Relaxed structures from a DFT study of these cases:
- a top Hf atom (originally bonded to 4 O and 3 Cl) carrying 1 TMEDA (TMEDA = tetramethylethylenediamine) on chlorinated monoclinic HfO2(-111), with 9.2 Cl per nm²
- the reaction Hf* + TMEDA(g) → Hf(TMEDA)* (TMEDA = tetramethylethylenediamine) at a top Hf atom (originally bonded to 4 O and 3 Cl) on chlorinated monoclinic HfO2(-111), with 9.2 Cl per nm²
- the reaction Hf(TMEDA)* + 4 Cl* → Hf vacancy + HfCl4(TMEDA)(g) (TMEDA = tetramethylethylenediamine) at a top Hf atom (originally bonded to 4 O and 3 Cl) on chlorinated monoclinic HfO2(-111), with 9.2 Cl per nm²
- the reaction Hf* + 4 Cl* → Hf vacancy + HfCl4(g) at a top Hf atom (originally bonded to 4 O and 3 Cl) on chlorinated monoclinic HfO2(-111), with 9.2 Cl per nm²
- the reaction Hf* + 4 Cl* + TMEDA(g) → Hf vacancy + HfCl4(TMEDA)(g) (TMEDA = tetramethylethylenediamine) at a top Hf atom (originally bonded to 4 O and 3 Cl) on chlorinated monoclinic HfO2(-111), with 9.2 Cl per nm²

They can include metastable forms and reference structures, such as a clean host or a free molecule. Learned potentials proposed many of the starting structures, and made any amorphous part.

A slab (C6Cl24H16Hf36N2O60), relaxed in r2SCAN+rVV10 with the first 42 atoms held:
144
Lattice="11.8704 0 0 -4.9449 11.0328 0 0 0 30" pbc="T T F"
Cl 4.511 2.11 6
Cl -1.092 5.788 6.001
Cl 5.171 9.465 6
Cl -0.351 2.509 6.469
Cl 5.913 6.187 6.468
Cl 0.31 9.863 6.469
Cl 7.944 3.608 6.684
Cl 2.34 7.286 6.684
Cl -3.265 10.963 6.684
Cl 7.888 0.628 6.99
Cl 2.283 4.305 6.99
Cl -3.322 7.982 6.99
O 10.39 0.469 8.192
Hf 9.594 2.335 8.177
O 4.785 4.146 8.191
Hf 3.989 6.012 8.177
O -0.821 7.824 8.192
Hf -1.616 9.69 8.177
Hf 3.752 2.41 8.281
Hf -1.853 6.087 8.281
Hf 4.413 9.765 8.281
O 4.139 0.48 8.472
O -1.466 4.158 8.473
O 4.799 7.835 8.473
Hf 6.124 0.074 8.667
Hf 0.519 3.752 8.666
Hf 6.784 7.429 8.666
O 1.78 2.051 8.759
O 8.045 5.729 8.76
O 2.44 9.406 8.759
Hf 0.452 0.42 8.874
Hf 6.717 4.098 8.874
Hf 1.112 7.775 8.874
O 5.896 2.092 9.122
O 0.29 5.77 9.121
O 6.556 9.447 9.121
O -0.585 2.196 9.509
O 5.681 5.873 9.509
O 0.076 9.551 9.509
O 8.383 2.891 9.671
O 2.777 6.569 9.671
O -2.828 10.246 9.671
O 3.743 2.907 10.412
O -1.806 6.593 10.369
O 4.425 10.282 10.377
O 6.589 0.216 10.744
O 7.284 7.564 10.73
O 1.042 3.861 10.757
O 0.221 0.283 10.989
O 6.481 3.945 10.988
O 0.884 7.643 10.982
Hf -0.106 5.69 11.238
Hf 5.412 2.054 11.289
Hf 6.09 9.358 11.271
O 4.863 7.758 11.441
O 4.172 0.397 11.513
O -1.375 4.08 11.463
Hf -0.274 2.306 11.643
Hf 0.342 9.666 11.615
Hf 8.541 3.508 11.669
Hf 5.998 5.958 11.668
Hf 2.94 7.175 11.691
Hf -2.708 10.806 11.688
O 4.036 5.368 11.835
Hf 8.385 0.085 11.913
O 9.682 1.678 11.868
Hf -2.846 7.375 11.915
O -1.568 9.025 11.861
Hf 2.824 3.753 12.031
O 8.144 5.471 12.166
O 2.35 9.24 12.244
O 1.744 1.781 12.349
O 7.23 1.941 12.503
O 1.645 5.614 12.544
O -4.019 9.272 12.516
O -1.046 6.539 12.831
O 4.504 2.847 12.923
O 5.079 10.115 12.902
O 6.204 6.283 13.563
O -0.171 2.862 13.686
O 3.198 7.433 13.744
O 8.834 3.595 13.804
O 0.396 10.12 13.765
O -2.398 10.842 13.835
O 7.972 -0.001 14.019
O -3.199 7.345 14.034
O 2.346 3.682 14.17
Hf 1.507 1.668 14.445
Hf 2.144 9.043 14.354
O 0.129 0.061 14.547
Hf 7.73 2.023 14.522
Hf 7.656 5.388 14.524
Hf 2.307 5.799 14.592
Hf -3.612 9.312 14.593
O 6.469 3.657 14.708
Hf -1.109 6.974 14.735
O 0.864 7.492 14.659
O 9.692 1.549 14.935
Hf 5.039 10.629 14.869
Hf 4.459 3.414 15.036
O 4.119 5.289 14.967
O 3.397 1.591 15.238
Hf -1.392 3.442 15.182
O -2.135 5.337 15.208
O -1.642 8.836 15.22
Hf -0.849 10.725 15.235
Cl 6.188 8.52 15.627
O 3.46 9.409 15.866
Cl 6.061 1.131 16.145
Cl 0.355 5.237 16.221
Cl 0.357 2.257 16.649
Cl 7.223 5.979 16.799
Cl 8.668 3.12 16.938
Cl -2.887 10.534 16.91
Cl 2.971 6.782 17.028
Cl 0.71 9.327 17.125
Cl 4.199 3.508 17.47
Cl 9.85 0 17.556
Hf 3.297 9.07 17.855
H 7.636 1.336 18.579
H 0.681 6.592 18.563
H 6.014 0.62 18.729
Cl 5.156 8.218 19.047
C 6.95 0.815 19.242
H 2.773 5.68 19.349
H 0.016 8.051 19.299
C 0.667 7.198 19.465
N 2.609 10.567 19.692
N 2.047 7.62 19.785
H 9.388 0.541 19.977
H 0.659 9.871 19.988
H 6.748 1.446 20.114
C 2.766 6.384 20.177
H 0.266 6.601 20.293
H 3.79 6.618 20.446
C 3.775 10.935 20.545
C 1.593 9.902 20.55
H 4.327 10.053 20.855
H 2.251 5.927 21.032
C 2.017 8.516 20.953
H 8.355 0.449 21.421
H 3.015 8.53 21.393
H 1.421 10.525 21.436
H 1.331 8.123 21.717

A slab (C6Cl24H16Hf36N2O60), relaxed in r2SCAN+rVV10 with the first 42 atoms held:
144
Lattice="11.8704 0 0 -4.9449 11.0328 0 0 0 30" pbc="T T F"
Cl 4.511 2.11 6
Cl -1.092 5.788 6.001
Cl 5.171 9.465 6
Cl -0.351 2.509 6.469
Cl 5.913 6.187 6.468
Cl 0.31 9.863 6.469
Cl 7.944 3.608 6.684
Cl 2.34 7.286 6.684
Cl -3.265 10.963 6.684
Cl 7.888 0.628 6.99
Cl 2.283 4.305 6.99
Cl -3.322 7.982 6.99
O 10.39 0.469 8.192
Hf 9.594 2.335 8.177
O 4.785 4.146 8.191
Hf 3.989 6.012 8.177
O -0.821 7.824 8.192
Hf -1.616 9.69 8.177
Hf 3.752 2.41 8.281
Hf -1.853 6.087 8.281
Hf 4.413 9.765 8.281
O 4.139 0.48 8.472
O -1.466 4.158 8.473
O 4.799 7.835 8.473
Hf 6.124 0.074 8.667
Hf 0.519 3.752 8.666
Hf 6.784 7.429 8.666
O 1.78 2.051 8.759
O 8.045 5.729 8.76
O 2.44 9.406 8.759
Hf 0.452 0.42 8.874
Hf 6.717 4.098 8.874
Hf 1.112 7.775 8.874
O 5.896 2.092 9.122
O 0.29 5.77 9.121
O 6.556 9.447 9.121
O -0.585 2.196 9.509
O 5.681 5.873 9.509
O 0.076 9.551 9.509
O 8.383 2.891 9.671
O 2.777 6.569 9.671
O -2.828 10.246 9.671
O 3.743 2.907 10.413
O -1.806 6.593 10.369
O 4.425 10.282 10.377
O 6.589 0.216 10.744
O 7.284 7.564 10.73
O 1.042 3.861 10.757
O 0.221 0.283 10.989
O 6.481 3.945 10.988
O 0.884 7.643 10.982
Hf -0.105 5.69 11.238
Hf 5.412 2.054 11.289
Hf 6.09 9.358 11.27
O 4.863 7.758 11.441
O 4.172 0.397 11.513
O -1.375 4.08 11.463
Hf -0.273 2.306 11.643
Hf 0.342 9.666 11.616
Hf 8.541 3.508 11.669
Hf 5.998 5.958 11.668
Hf 2.94 7.175 11.691
Hf -2.708 10.806 11.688
O 4.037 5.368 11.835
Hf 8.386 0.085 11.913
O 9.683 1.678 11.868
Hf -2.846 7.375 11.915
O -1.568 9.025 11.861
Hf 2.824 3.753 12.031
O 8.144 5.471 12.166
O 2.35 9.24 12.244
O 1.744 1.781 12.349
O 7.231 1.941 12.503
O 1.645 5.614 12.544
O -4.019 9.273 12.516
O -1.046 6.539 12.831
O 4.504 2.847 12.923
O 5.08 10.115 12.902
O 6.205 6.282 13.563
O -0.171 2.862 13.686
O 3.198 7.433 13.744
O 8.835 3.595 13.804
O 0.396 10.12 13.765
O -2.398 10.842 13.835
O 7.972 -0.001 14.019
O -3.199 7.345 14.035
O 2.346 3.682 14.171
Hf 1.507 1.668 14.445
Hf 2.145 9.043 14.355
O 0.129 0.061 14.547
Hf 7.73 2.023 14.522
Hf 7.656 5.388 14.524
Hf 2.307 5.799 14.592
Hf -3.612 9.312 14.593
O 6.469 3.657 14.708
Hf -1.109 6.974 14.735
O 0.864 7.492 14.658
O 9.692 1.549 14.935
Hf 5.039 10.629 14.869
Hf 4.459 3.414 15.036
O 4.119 5.289 14.967
O 3.397 1.591 15.238
Hf -1.392 3.442 15.182
O -2.135 5.337 15.208
O -1.642 8.836 15.22
Hf -0.849 10.724 15.235
Cl 6.188 8.52 15.625
O 3.461 9.409 15.867
Cl 6.062 1.131 16.145
Cl 0.355 5.237 16.221
Cl 0.358 2.257 16.649
Cl 7.224 5.98 16.799
Cl 8.669 3.12 16.939
Cl -2.888 10.533 16.91
Cl 2.971 6.782 17.027
Cl 0.71 9.327 17.124
Cl 4.2 3.508 17.471
Cl 9.852 0 17.556
Hf 3.299 9.07 17.856
H 7.64 1.335 18.577
H 0.694 6.583 18.565
H 6.016 0.622 18.728
Cl 5.161 8.217 19.043
C 6.953 0.815 19.24
H 0.023 8.044 19.292
H 2.795 5.685 19.352
C 0.675 7.194 19.464
N 2.611 10.567 19.69
N 2.054 7.621 19.787
H 9.388 0.543 19.979
H 0.66 9.869 19.982
H 6.752 1.447 20.112
C 2.776 6.388 20.182
H 0.273 6.599 20.293
H 3.796 6.627 20.461
C 1.593 9.902 20.547
C 3.776 10.933 20.545
H 4.329 10.051 20.851
H 2.256 5.926 21.031
C 2.017 8.518 20.954
H 8.355 0.443 21.423
H 3.013 8.535 21.397
H 1.417 10.528 21.431
H 1.329 8.124 21.715

A slab (C6Cl24H16Hf36N2O60), relaxed in r2SCAN+rVV10 with the first 42 atoms held:
144
Lattice="11.8704 0 0 -4.9449 11.0328 0 0 0 30" pbc="T T F"
Cl 4.511 2.11 6
Cl -1.092 5.788 6.001
Cl 5.171 9.465 6
Cl -0.351 2.509 6.469
Cl 5.913 6.187 6.468
Cl 0.31 9.863 6.469
Cl 7.944 3.608 6.684
Cl 2.34 7.286 6.684
Cl -3.265 10.963 6.684
Cl 7.888 0.628 6.99
Cl 2.283 4.305 6.99
Cl -3.322 7.982 6.99
O 10.39 0.469 8.192
Hf 9.594 2.335 8.177
O 4.785 4.146 8.191
Hf 3.989 6.012 8.177
O -0.821 7.824 8.192
Hf -1.616 9.69 8.177
Hf 3.752 2.41 8.281
Hf -1.853 6.087 8.281
Hf 4.413 9.765 8.281
O 4.139 0.48 8.472
O -1.466 4.158 8.473
O 4.799 7.835 8.473
Hf 6.124 0.074 8.667
Hf 0.519 3.752 8.666
Hf 6.784 7.429 8.666
O 1.78 2.051 8.759
O 8.045 5.729 8.76
O 2.44 9.406 8.759
Hf 0.452 0.42 8.874
Hf 6.717 4.098 8.874
Hf 1.112 7.775 8.874
O 5.896 2.092 9.122
O 0.29 5.77 9.121
O 6.556 9.447 9.121
O -0.585 2.196 9.509
O 5.681 5.873 9.509
O 0.076 9.551 9.509
O 8.383 2.891 9.671
O 2.777 6.569 9.671
O -2.828 10.246 9.671
O 3.755 2.917 10.38
O -1.828 6.599 10.374
O 4.417 10.252 10.397
O 6.614 0.19 10.735
O 1.014 3.88 10.746
O 7.286 7.546 10.76
O 0.216 0.284 10.982
O 6.499 3.943 10.991
O 0.899 7.668 10.981
Hf 5.44 2.035 11.248
Hf -0.149 5.732 11.282
Hf 6.098 9.356 11.281
O 4.194 0.423 11.488
O -1.39 4.073 11.482
O 4.866 7.757 11.495
Hf -0.282 2.302 11.62
Hf 0.376 9.674 11.642
Hf 8.548 3.436 11.653
Hf 5.987 5.962 11.664
Hf 2.92 7.192 11.736
Hf -2.694 10.848 11.663
O 9.675 1.644 11.843
O 4.028 5.378 11.849
O -1.551 9.077 11.818
Hf 2.773 3.792 11.941
Hf 8.387 0.036 11.961
Hf -2.777 7.432 11.956
O 8.162 5.427 12.23
O 1.728 1.837 12.286
O 2.37 9.208 12.338
O 7.206 1.879 12.526
O 1.637 5.648 12.53
O -3.976 9.301 12.498
O -1.054 6.621 12.842
O 4.498 2.874 12.855
O 5.108 10.141 12.917
O 6.13 6.089 13.588
O -0.201 2.802 13.689
O 0.507 10.269 13.722
O 8.847 3.437 13.76
O 3.234 7.397 13.849
O -2.416 11.003 13.777
O 2.371 3.729 14.036
O -3.264 7.306 14.043
O 3.059 11.019 14.099
Hf 7.803 5.306 14.272
Hf 1.501 1.696 14.407
Hf 2.158 9.034 14.533
O 0.147 0.079 14.558
Hf 7.702 1.988 14.59
O 6.482 3.683 14.618
Hf 2.292 5.797 14.638
O 0.852 7.455 14.591
Hf -3.595 9.347 14.562
Hf 4.473 3.372 14.808
O -1.601 8.976 14.753
O -2.031 5.252 14.871
Hf -1.123 7.045 14.914
Hf 5.069 10.616 14.922
Hf -0.814 10.803 15.142
O 9.613 1.538 15.226
Hf -1.377 3.409 15.186
O 3.372 1.721 15.312
Cl 6.206 8.318 15.329
O 3.933 5.085 15.475
O 3.635 9.465 15.97
Cl 0.36 5.198 16.234
Cl 5.913 1.468 16.302
Cl 0.436 2.284 16.65
Cl 0.544 9.453 16.697
Cl 8.461 3.605 16.807
Cl -2.806 10.493 16.807
Cl 2.604 7.092 17.079
Cl -2.271 7.179 17.118
Cl 5.746 10.702 17.456
Hf 3.987 9.005 17.996
Cl 5.623 7.273 18.332
Cl 2.632 10.859 18.718
H 0.943 7.487 19.075
H 2.735 5.949 19.341
H 7.186 10.289 19.594
H 1.039 9.119 19.76
H 10.297 0.778 19.914
C 1.314 8.079 19.908
H 6.998 8.568 19.947
N 2.793 7.955 19.993
C 3.077 6.513 20.203
H 4.142 6.342 20.318
C 6.74 9.57 20.276
N 5.271 9.743 20.292
C 9.973 0.106 20.706
H 0.866 7.707 20.837
H 8.918 0.284 20.887
H 2.543 6.17 21.097
H 5.203 7.859 21.177
C 3.222 8.695 21.207
H 2.75 9.677 21.175
C 4.721 8.828 21.31
H 7.139 9.744 21.284
H 10.541 0.322 21.62
H 2.836 8.171 22.092
H 4.987 9.188 22.315

A slab (C6Cl24H16Hf36N2O60), relaxed in r2SCAN+rVV10 with the first 42 atoms held:
144
Lattice="11.8704 0 0 -4.9449 11.0328 0 0 0 30" pbc="T T F"
Cl 4.511 2.11 6
Cl -1.092 5.788 6.001
Cl 5.171 9.465 6
Cl -0.351 2.509 6.469
Cl 5.913 6.187 6.468
Cl 0.31 9.863 6.469
Cl 7.944 3.608 6.684
Cl 2.34 7.286 6.684
Cl -3.265 10.963 6.684
Cl 7.888 0.628 6.99
Cl 2.283 4.305 6.99
Cl -3.322 7.982 6.99
O 10.39 0.469 8.192
Hf 9.594 2.335 8.177
O 4.785 4.146 8.191
Hf 3.989 6.012 8.177
O -0.821 7.824 8.192
Hf -1.616 9.69 8.177
Hf 3.752 2.41 8.281
Hf -1.853 6.087 8.281
Hf 4.413 9.765 8.281
O 4.139 0.48 8.472
O -1.466 4.158 8.473
O 4.799 7.835 8.473
Hf 6.124 0.074 8.667
Hf 0.519 3.752 8.666
Hf 6.784 7.429 8.666
O 1.78 2.051 8.759
O 8.045 5.729 8.76
O 2.44 9.406 8.759
Hf 0.452 0.42 8.874
Hf 6.717 4.098 8.874
Hf 1.112 7.775 8.874
O 5.896 2.092 9.122
O 0.29 5.77 9.121
O 6.556 9.447 9.121
O -0.585 2.196 9.509
O 5.681 5.873 9.509
O 0.076 9.551 9.509
O 8.383 2.891 9.671
O 2.777 6.569 9.671
O -2.828 10.246 9.671
O 3.743 2.908 10.413
O -1.805 6.592 10.37
O 4.424 10.282 10.374
O 6.588 0.216 10.744
O 7.284 7.563 10.729
O 1.042 3.862 10.758
O 0.221 0.283 10.989
O 6.481 3.945 10.987
O 0.884 7.641 10.982
Hf -0.105 5.69 11.238
Hf 5.411 2.055 11.29
Hf 6.089 9.358 11.269
O 4.864 7.756 11.444
O 4.17 0.398 11.513
O -1.375 4.08 11.466
Hf -0.274 2.307 11.644
Hf 0.341 9.667 11.613
Hf 8.541 3.509 11.669
Hf 5.999 5.956 11.668
Hf 2.94 7.175 11.693
Hf -2.709 10.806 11.689
O 4.036 5.369 11.838
Hf 8.386 0.085 11.911
O 9.682 1.679 11.868
Hf -2.846 7.374 11.916
O -1.569 9.025 11.86
Hf 2.824 3.753 12.034
O 8.144 5.472 12.164
O 2.349 9.239 12.242
O 1.743 1.782 12.349
O 7.23 1.943 12.504
O 1.646 5.615 12.549
O -4.02 9.27 12.516
O -1.045 6.539 12.832
O 4.505 2.849 12.925
O 5.078 10.116 12.894
O 6.197 6.263 13.566
O -0.172 2.863 13.689
O 3.197 7.435 13.749
O 8.83 3.598 13.809
O 0.393 10.123 13.759
O -2.403 10.84 13.834
O 7.969 -0.001 14.015
O -3.2 7.338 14.035
O 2.349 3.685 14.171
Hf 1.506 1.667 14.444
Hf 2.139 9.046 14.353
O 0.127 0.058 14.549
Hf 7.725 2.022 14.521
Hf 7.656 5.386 14.529
Hf 2.305 5.801 14.596
Hf -3.616 9.308 14.594
O 6.467 3.656 14.718
Hf -1.11 6.97 14.736
O 0.866 7.49 14.666
O 9.688 1.549 14.927
Hf 5.037 10.627 14.865
Hf 4.455 3.417 15.046
O 4.11 5.295 15
O 3.395 1.591 15.237
Hf -1.394 3.436 15.187
O -2.131 5.332 15.219
O -1.644 8.833 15.215
Hf -0.851 10.725 15.23
Cl 6.172 8.493 15.586
O 3.445 9.417 15.868
Cl 6.058 1.138 16.149
Cl 0.366 5.241 16.221
Cl 0.364 2.261 16.65
Cl 7.235 5.977 16.807
Cl -2.89 10.525 16.909
Cl 8.675 3.091 16.959
Cl 3.019 6.801 17.103
Cl 0.703 9.348 17.077
Cl 4.198 3.492 17.477
Cl 4.993 10.988 17.495
Hf 3.276 9.114 17.86
H 7.055 1.332 18.576
H -0.067 7.58 18.637
H 1 6.163 18.682
H 5.741 0.224 19.003
Cl 5.063 8.3 19.186
C 0.619 7.005 19.251
C 6.654 0.693 19.359
H 9.126 1.214 19.52
N 1.753 7.842 19.702
N 2.732 10.712 19.728
H 3.026 6.177 19.88
H 0.374 9.381 19.994
H 0.079 6.628 20.128
C 8.845 0.453 20.239
H 6.426 1.315 20.231
H 4.74 10.816 20.411
C 2.587 6.935 20.525
C 1.197 8.917 20.541
C 2.246 9.932 20.896
H 3.394 7.469 21.013
H 8.554 0.938 21.177
H 1.955 6.451 21.28
H 3.115 9.442 21.338
H 0.773 8.494 21.463
H 1.849 10.634 21.64

A slab (C6Cl24H16Hf36N2O60), relaxed in r2SCAN+rVV10 with the first 42 atoms held:
144
Lattice="11.8704 0 0 -4.9449 11.0328 0 0 0 30" pbc="T T F"
Cl 4.511 2.11 6
Cl -1.092 5.788 6.001
Cl 5.171 9.465 6
Cl -0.351 2.509 6.469
Cl 5.913 6.187 6.468
Cl 0.31 9.863 6.469
Cl 7.944 3.608 6.684
Cl 2.34 7.286 6.684
Cl -3.265 10.963 6.684
Cl 7.888 0.628 6.99
Cl 2.283 4.305 6.99
Cl -3.322 7.982 6.99
O 10.39 0.469 8.192
Hf 9.594 2.335 8.177
O 4.785 4.146 8.191
Hf 3.989 6.012 8.177
O -0.821 7.824 8.192
Hf -1.616 9.69 8.177
Hf 3.752 2.41 8.281
Hf -1.853 6.087 8.281
Hf 4.413 9.765 8.281
O 4.139 0.48 8.472
O -1.466 4.158 8.473
O 4.799 7.835 8.473
Hf 6.124 0.074 8.667
Hf 0.519 3.752 8.666
Hf 6.784 7.429 8.666
O 1.78 2.051 8.759
O 8.045 5.729 8.76
O 2.44 9.406 8.759
Hf 0.452 0.42 8.874
Hf 6.717 4.098 8.874
Hf 1.112 7.775 8.874
O 5.896 2.092 9.122
O 0.29 5.77 9.121
O 6.556 9.447 9.121
O -0.585 2.196 9.509
O 5.681 5.873 9.509
O 0.076 9.551 9.509
O 8.383 2.891 9.671
O 2.777 6.569 9.671
O -2.828 10.246 9.671
O 3.765 2.925 10.356
O -1.874 6.586 10.425
O 4.448 10.292 10.386
O 6.619 0.191 10.73
O 0.994 3.858 10.724
O 7.29 7.548 10.76
O 0.235 0.271 10.993
O 6.492 3.985 10.965
O 0.882 7.647 10.997
Hf 5.466 2.005 11.23
Hf -0.183 5.702 11.263
Hf 6.104 9.374 11.28
O 4.845 7.764 11.393
O 4.207 0.401 11.486
O -1.415 4.09 11.524
Hf -0.274 2.286 11.605
Hf 5.978 5.974 11.573
Hf 8.499 3.497 11.732
Hf 2.914 7.199 11.718
Hf 0.395 9.65 11.656
Hf -2.672 10.805 11.691
O -1.552 9.026 11.831
Hf 8.386 0.107 11.943
O 9.674 1.703 11.868
Hf 2.787 3.77 11.911
O 4.061 5.372 11.863
Hf -2.814 7.416 12.038
O 1.784 1.813 12.28
O 2.462 9.216 12.267
O 7.221 1.975 12.448
O 7.939 5.515 12.399
O 1.578 5.572 12.466
O -3.957 9.259 12.579
O 4.497 2.856 12.794
O -1.087 6.549 12.927
O 5.165 10.186 12.888
O -0.14 2.752 13.613
O 0.493 10.042 13.654
O 3.029 7.251 13.761
O -2.295 10.964 13.809
O 8.849 3.56 13.874
O 8.028 0.096 14.019
O 2.527 3.73 14.031
Cl 5.804 6.8 13.966
O -3.195 7.324 14.22
Hf 1.548 1.675 14.4
Hf 1.935 5.707 14.539
Hf 2.25 9.039 14.479
O 0.259 0.111 14.555
O 6.448 3.856 14.592
Hf 7.612 2.001 14.704
Hf 4.538 3.159 14.742
Hf 7.808 5.381 14.651
Hf -3.428 9.377 14.694
Hf 5.108 10.675 14.841
O 5.662 1.425 14.877
O 0.118 5.069 15.011
Hf -1.065 6.894 14.955
O 0.919 7.467 15.033
O -1.462 8.909 15.013
Hf -1.273 3.484 15.068
Hf -0.631 10.888 15.159
O 9.694 1.592 15.292
O 3.306 1.722 15.444
O -2.251 5.241 15.533
O 3.867 9.298 15.521
Cl 3.718 5.136 16.255
Cl 6.563 9.003 16.28
Cl 0.482 2.531 16.634
Cl 1.105 10.01 16.694
Cl 7.062 5.878 16.901
Cl -2.559 10.56 16.922
Cl 7.565 2.431 17.104
Cl -1.344 7.287 17.591
H -0.852 4.373 18.104
H 9.337 4.925 18.192
H -3.528 8.161 18.64
C -1.766 4.345 18.696
H 9.762 3.311 18.798
Cl 1.496 6.194 19.023
H 8.073 6.052 19.304
C -3.515 8.473 19.679
H -2.996 9.425 19.762
Hf -0.475 7.108 19.932
N -1.454 4.897 20.04
H 7.324 8.58 20.033
H 0.348 3.803 20.106
Cl -0.183 9.434 20.061
C 8.327 6.166 20.358
N -2.817 7.456 20.511
H -1.074 2.94 20.741
C -0.562 3.906 20.695
H 8.592 4.071 20.742
C 9.164 5.003 20.833
H 7.383 6.207 20.913
H -0.306 4.24 21.696
H 9.45 5.122 21.879
C -2.92 7.921 21.918
H -2.327 8.825 22.041
H 7.901 8.138 22.146
Cl 0.093 6.748 22.212
H -2.545 7.166 22.602

A slab (C6Cl24H16Hf36N2O60), relaxed in r2SCAN+rVV10 with the first 42 atoms held:
144
Lattice="11.8704 0 0 -4.9449 11.0328 0 0 0 30" pbc="T T F"
Cl 4.511 2.11 6
Cl -1.092 5.788 6.001
Cl 5.171 9.465 6
Cl -0.351 2.509 6.469
Cl 5.913 6.187 6.468
Cl 0.31 9.863 6.469
Cl 7.944 3.608 6.684
Cl 2.34 7.286 6.684
Cl -3.265 10.963 6.684
Cl 7.888 0.628 6.99
Cl 2.283 4.305 6.99
Cl -3.322 7.982 6.99
O 10.39 0.469 8.192
Hf 9.594 2.335 8.177
O 4.785 4.146 8.191
Hf 3.989 6.012 8.177
O -0.821 7.824 8.192
Hf -1.616 9.69 8.177
Hf 3.752 2.41 8.281
Hf -1.853 6.087 8.281
Hf 4.413 9.765 8.281
O 4.139 0.48 8.472
O -1.466 4.158 8.473
O 4.799 7.835 8.473
Hf 6.124 0.074 8.667
Hf 0.519 3.752 8.666
Hf 6.784 7.429 8.666
O 1.78 2.051 8.759
O 8.045 5.729 8.76
O 2.44 9.406 8.759
Hf 0.452 0.42 8.874
Hf 6.717 4.098 8.874
Hf 1.112 7.775 8.874
O 5.896 2.092 9.122
O 0.29 5.77 9.121
O 6.556 9.447 9.121
O -0.585 2.196 9.509
O 5.681 5.873 9.509
O 0.076 9.551 9.509
O 8.383 2.891 9.671
O 2.777 6.569 9.671
O -2.828 10.246 9.671
O 3.77 2.923 10.361
O -1.875 6.59 10.424
O 4.448 10.29 10.379
O 6.62 0.201 10.733
O 0.997 3.855 10.727
O 7.291 7.55 10.754
O 0.233 0.274 10.995
O 6.491 3.982 10.967
O 0.878 7.647 10.995
Hf 5.466 2.005 11.228
Hf -0.184 5.706 11.259
Hf 6.113 9.369 11.269
O 4.842 7.761 11.373
O 4.203 0.4 11.471
O -1.415 4.093 11.512
Hf -0.282 2.291 11.623
Hf 5.977 5.974 11.573
Hf 8.504 3.513 11.728
Hf 2.916 7.2 11.712
Hf 0.388 9.653 11.657
Hf -2.675 10.805 11.697
O -1.55 9.027 11.84
Hf 8.389 0.1 11.933
O 9.665 1.707 11.865
Hf 2.786 3.762 11.912
O 4.065 5.361 11.874
Hf -2.818 7.418 12.039
O 1.778 1.814 12.29
O 2.449 9.213 12.258
O 7.938 5.526 12.393
O 7.224 1.984 12.47
O 1.577 5.57 12.455
O -3.954 9.261 12.573
O 4.493 2.817 12.809
O -1.081 6.551 12.929
O 5.156 10.168 12.867
O -0.154 2.764 13.636
O 3.035 7.248 13.749
O 0.485 10.084 13.658
O -2.282 10.962 13.815
O 8.866 3.597 13.859
Cl 5.821 6.849 13.938
O 8 0.073 14.001
O 2.53 3.736 14.03
O -3.183 7.342 14.213
Hf 1.533 1.679 14.403
O 0.27 0.102 14.526
O 6.444 3.87 14.547
Hf 1.921 5.707 14.512
Hf 2.251 9.043 14.469
Hf 7.642 2.006 14.644
Hf 4.546 3.174 14.745
Hf 7.8 5.4 14.668
Hf -3.413 9.385 14.706
Hf 5.124 10.636 14.813
O 5.712 1.474 15.041
O 0.115 5.058 15.029
Hf -1.06 6.902 14.952
O 0.922 7.471 15
O 9.714 1.538 15.148
Hf -1.32 3.495 15.113
O -1.452 8.91 15.071
Hf -0.624 10.903 15.18
O 3.309 1.731 15.429
O 3.865 9.277 15.511
O -2.254 5.298 15.551
Cl 3.715 5.159 16.239
Cl 6.574 9.05 16.298
Cl 0.419 2.485 16.656
Cl 1.126 10.013 16.698
Cl 6.949 5.968 16.836
Cl -2.55 10.58 16.93
Cl 8.12 2.871 16.962
Cl -0.86 7.103 17.693
H 0.985 5.293 17.845
H 9.209 5.339 18.514
H 1.939 4.054 18.686
H -0.849 4.283 18.744
C 1.535 5.068 18.754
H 2.348 5.78 18.87
H 8.348 6.703 19.212
C 8.729 5.705 19.414
H 7.898 5.041 19.667
C -0.469 4.182 19.762
Cl 1.708 8.315 19.757
H -0.078 3.163 19.864
N 0.631 5.167 19.927
Hf -0.396 7.359 20.165
Cl -1.946 9.117 20.251
N -2.188 5.766 20.554
H 9.526 3.653 20.666
C -1.576 4.429 20.76
H 1.933 3.831 20.923
C 1.46 4.802 21.106
H 2.226 5.561 21.246
H 8.4 7.072 21.6
C 8.868 6.101 21.75
H -1.191 4.395 21.78
H 8.09 5.341 21.878
H 0.857 4.755 22.006
Cl -0.042 7.247 22.511
H -2.372 6.14 22.633
